Relaxed structures: Zn2SnSe4

In Zn2SnSe4, one Sn atom in 5 was replaced by Ti, In or Sb. All runs used one cell of 35 atoms, in which the atoms and the lattice relaxed.

Zn2SnSe4 (I-42m), relaxed in r2SCAN:
{"group": "I-42m", "cell": {"a": 5.681, "c": 11.205}, "sites": [["Se", "8i", 0.2325, 0.2325, 0.3769], ["Sn", "2a", 0, 0, 0], ["Zn", "4d", 0, 0.5, 0.25]]}

Zn2SnSe4 (I-42m), relaxed in r2SCAN0:
{"group": "I-42m", "cell": {"a": 5.686, "c": 11.129}, "sites": [["Se", "8i", 0.2353, 0.2353, 0.3774], ["Sn", "2a", 0, 0, 0], ["Zn", "4d", 0, 0.5, 0.25]]}

Ti substituting for Sn in Zn2SnSe4 (I-42m), 1 in 5, relaxed in r2SCAN:
{"group": "I-4", "cell": {"a": 12.689, "c": 11.152}, "sites": [["Se", "8g", 0.0394, 0.3472, 0.8788], ["Se", "8g", 0.0461, 0.861, 0.6239], ["Se", "8g", 0.0497, 0.8498, 0.119], ["Se", "8g", 0.0617, 0.3529, 0.3759], ["Se", "8g", 0.2401, 0.7449, 0.877], ["Sn", "8g", 0.0988, 0.7009, 0.4994], ["Ti", "2a", 0, 0, 0], ["Zn", "2c", 0, 0.5, 0.25], ["Zn", "2d", 0, 0.5, 0.75], ["Zn", "8g", 0.0996, 0.2002, 0.7525], ["Zn", "8g", 0.1008, 0.1998, 0.2482]]}

Ti substituting for Sn in Zn2SnSe4 (I-42m), 1 in 5, relaxed in PBEsol:
{"group": "I-4", "cell": {"a": 12.5, "c": 11.075}, "sites": [["Se", "8g", 0.035, 0.346, 0.8809], ["Se", "8g", 0.0446, 0.8654, 0.6225], ["Se", "8g", 0.0508, 0.8464, 0.1167], ["Se", "8g", 0.066, 0.3542, 0.3774], ["Se", "8g", 0.2359, 0.7431, 0.8785], ["Sn", "8g", 0.0987, 0.7012, 0.4992], ["Ti", "2a", 0, 0, 0], ["Zn", "2c", 0, 0.5, 0.25], ["Zn", "2d", 0, 0.5, 0.75], ["Zn", "8g", 0.0993, 0.2003, 0.7529], ["Zn", "8g", 0.1011, 0.1998, 0.248]]}

Ti substituting for Sn in Zn2SnSe4 (I-42m), 1 in 5, relaxed in HSE06:
{"group": "I-4", "cell": {"a": 12.805, "c": 11.14}, "sites": [["Se", "8g", 0.0414, 0.3479, 0.8795], ["Se", "8g", 0.0466, 0.8592, 0.6235], ["Se", "8g", 0.0491, 0.8516, 0.1183], ["Se", "8g", 0.0597, 0.3521, 0.3761], ["Se", "8g", 0.2419, 0.7453, 0.8775], ["Sn", "8g", 0.0988, 0.7012, 0.4993], ["Ti", "2a", 0, 0, 0], ["Zn", "2c", 0, 0.5, 0.25], ["Zn", "2d", 0, 0.5, 0.75], ["Zn", "8g", 0.0994, 0.2004, 0.7527], ["Zn", "8g", 0.1011, 0.1997, 0.248]]}

Ti substituting for Sn in Zn2SnSe4 (I-42m), 1 in 5, relaxed in r2SCAN0:
{"group": "I-4", "cell": {"a": 12.706, "c": 11.079}, "sites": [["Se", "8g", 0.0413, 0.3479, 0.8794], ["Se", "8g", 0.0466, 0.8593, 0.6236], ["Se", "8g", 0.0494, 0.8509, 0.1184], ["Se", "8g", 0.0598, 0.3522, 0.3761], ["Se", "8g", 0.2418, 0.7453, 0.8774], ["Sn", "8g", 0.0988, 0.7011, 0.4993], ["Ti", "2a", 0, 0, 0], ["Zn", "2c", 0, 0.5, 0.25], ["Zn", "2d", 0, 0.5, 0.75], ["Zn", "8g", 0.0995, 0.2003, 0.7526], ["Zn", "8g", 0.1011, 0.1997, 0.248]]}

In substituting for Sn in Zn2SnSe4 (I-42m), 1 in 5, relaxed in r2SCAN:
{"group": "I-4", "cell": {"a": 12.647, "c": 11.228}, "sites": [["In", "2a", 0, 0, 0], ["Se", "8g", 0.0388, 0.3452, 0.8753], ["Se", "8g", 0.0467, 0.8604, 0.6226], ["Se", "8g", 0.0544, 0.8368, 0.1259], ["Se", "8g", 0.0621, 0.3553, 0.3794], ["Se", "8g", 0.2371, 0.7478, 0.878], ["Sn", "8g", 0.1008, 0.6991, 0.4999], ["Zn", "2c", 0, 0.5, 0.25], ["Zn", "2d", 0, 0.5, 0.75], ["Zn", "8g", 0.0976, 0.2008, 0.2504], ["Zn", "8g", 0.1022, 0.1979, 0.749]]}

In substituting for Sn in Zn2SnSe4 (I-42m), 1 in 5, relaxed in PBEsol:
{"group": "I-4", "cell": {"a": 12.444, "c": 11.159}, "sites": [["In", "2a", 0, 0, 0], ["Se", "8g", 0.0345, 0.3437, 0.877], ["Se", "8g", 0.0452, 0.8648, 0.6211], ["Se", "8g", 0.0556, 0.8323, 0.1238], ["Se", "8g", 0.0672, 0.3569, 0.3811], ["Se", "8g", 0.2325, 0.7461, 0.8797], ["Sn", "8g", 0.1005, 0.6991, 0.4995], ["Zn", "2c", 0, 0.5, 0.25], ["Zn", "2d", 0, 0.5, 0.75], ["Zn", "8g", 0.098, 0.2011, 0.2505], ["Zn", "8g", 0.1023, 0.1981, 0.749]]}

In substituting for Sn in Zn2SnSe4 (I-42m), 1 in 5, relaxed in HSE06 (doubtful: the run may have ended in a false, metastable or unconverged electronic or spin state):
{"group": "I-4", "cell": {"a": 12.729, "c": 11.255}, "sites": [["In", "2a", 0, 0, 0], ["Se", "8g", 0.0404, 0.3457, 0.8758], ["Se", "8g", 0.0473, 0.8587, 0.622], ["Se", "8g", 0.054, 0.838, 0.1254], ["Se", "8g", 0.0607, 0.3549, 0.3801], ["Se", "8g", 0.2389, 0.7485, 0.8788], ["Sn", "8g", 0.1006, 0.6989, 0.5001], ["Zn", "2c", 0, 0.5, 0.25], ["Zn", "2d", 0, 0.5, 0.75], ["Zn", "8g", 0.0975, 0.2009, 0.2504], ["Zn", "8g", 0.1023, 0.1978, 0.749]]}

Sb substituting for Sn in Zn2SnSe4 (I-42m), 1 in 5, spin-polarized, relaxed in r2SCAN:
{"group": "I-4", "cell": {"a": 12.692, "c": 11.261}, "sites": [["Sb", "2a", 0, 0, 0], ["Se", "8g", 0.0395, 0.3458, 0.8754], ["Se", "8g", 0.0468, 0.8599, 0.6225], ["Se", "8g", 0.0556, 0.8337, 0.1283], ["Se", "8g", 0.0612, 0.3552, 0.3789], ["Se", "8g", 0.2383, 0.7483, 0.8782], ["Sn", "8g", 0.1003, 0.699, 0.5003], ["Zn", "2c", 0, 0.5, 0.25], ["Zn", "2d", 0, 0.5, 0.75], ["Zn", "8g", 0.1, 0.2014, 0.2524], ["Zn", "8g", 0.1012, 0.2009, 0.7472]]}

Sb substituting for Sn in Zn2SnSe4 (I-42m), 1 in 5, spin-polarized, relaxed in PBEsol:
{"group": "I-4", "cell": {"a": 12.478, "c": 11.2}, "sites": [["Sb", "2a", 0, 0, 0], ["Se", "8g", 0.0351, 0.3445, 0.8773], ["Se", "8g", 0.0451, 0.8649, 0.6217], ["Se", "8g", 0.0569, 0.8288, 0.1251], ["Se", "8g", 0.067, 0.3568, 0.38], ["Se", "8g", 0.2344, 0.7462, 0.88], ["Sn", "8g", 0.0994, 0.6992, 0.5001], ["Zn", "2c", 0, 0.5, 0.25], ["Zn", "2d", 0, 0.5, 0.75], ["Zn", "8g", 0.1003, 0.2015, 0.2515], ["Zn", "8g", 0.1013, 0.2006, 0.7481]]}

Sb substituting for Sn in Zn2SnSe4 (I-42m), 1 in 5, spin-polarized, relaxed in HSE06:
{"group": "I-4", "cell": {"a": 12.802, "c": 11.256}, "sites": [["Sb", "2a", 0, 0, 0], ["Se", "8g", 0.0413, 0.3464, 0.8759], ["Se", "8g", 0.0475, 0.858, 0.622], ["Se", "8g", 0.0549, 0.8357, 0.1277], ["Se", "8g", 0.0592, 0.3545, 0.3795], ["Se", "8g", 0.2403, 0.7489, 0.8786], ["Sn", "8g", 0.1004, 0.6989, 0.5003], ["Zn", "2c", 0, 0.5, 0.25], ["Zn", "2d", 0, 0.5, 0.75], ["Zn", "8g", 0.1, 0.2015, 0.2525], ["Zn", "8g", 0.1012, 0.2009, 0.7471]]}

Sb substituting for Sn in Zn2SnSe4 (I-42m), 1 in 5, spin-polarized, relaxed in r2SCAN0:
{"group": "I-4", "cell": {"a": 12.711, "c": 11.187}, "sites": [["Sb", "2a", 0, 0, 0], ["Se", "8g", 0.0412, 0.3464, 0.8758], ["Se", "8g", 0.0474, 0.8581, 0.622], ["Se", "8g", 0.055, 0.8354, 0.1278], ["Se", "8g", 0.0591, 0.3545, 0.3794], ["Se", "8g", 0.24, 0.7489, 0.8786], ["Sn", "8g", 0.1005, 0.699, 0.5003], ["Zn", "2c", 0, 0.5, 0.25], ["Zn", "2d", 0, 0.5, 0.75], ["Zn", "8g", 0.1, 0.2015, 0.2526], ["Zn", "8g", 0.1011, 0.201, 0.747]]}
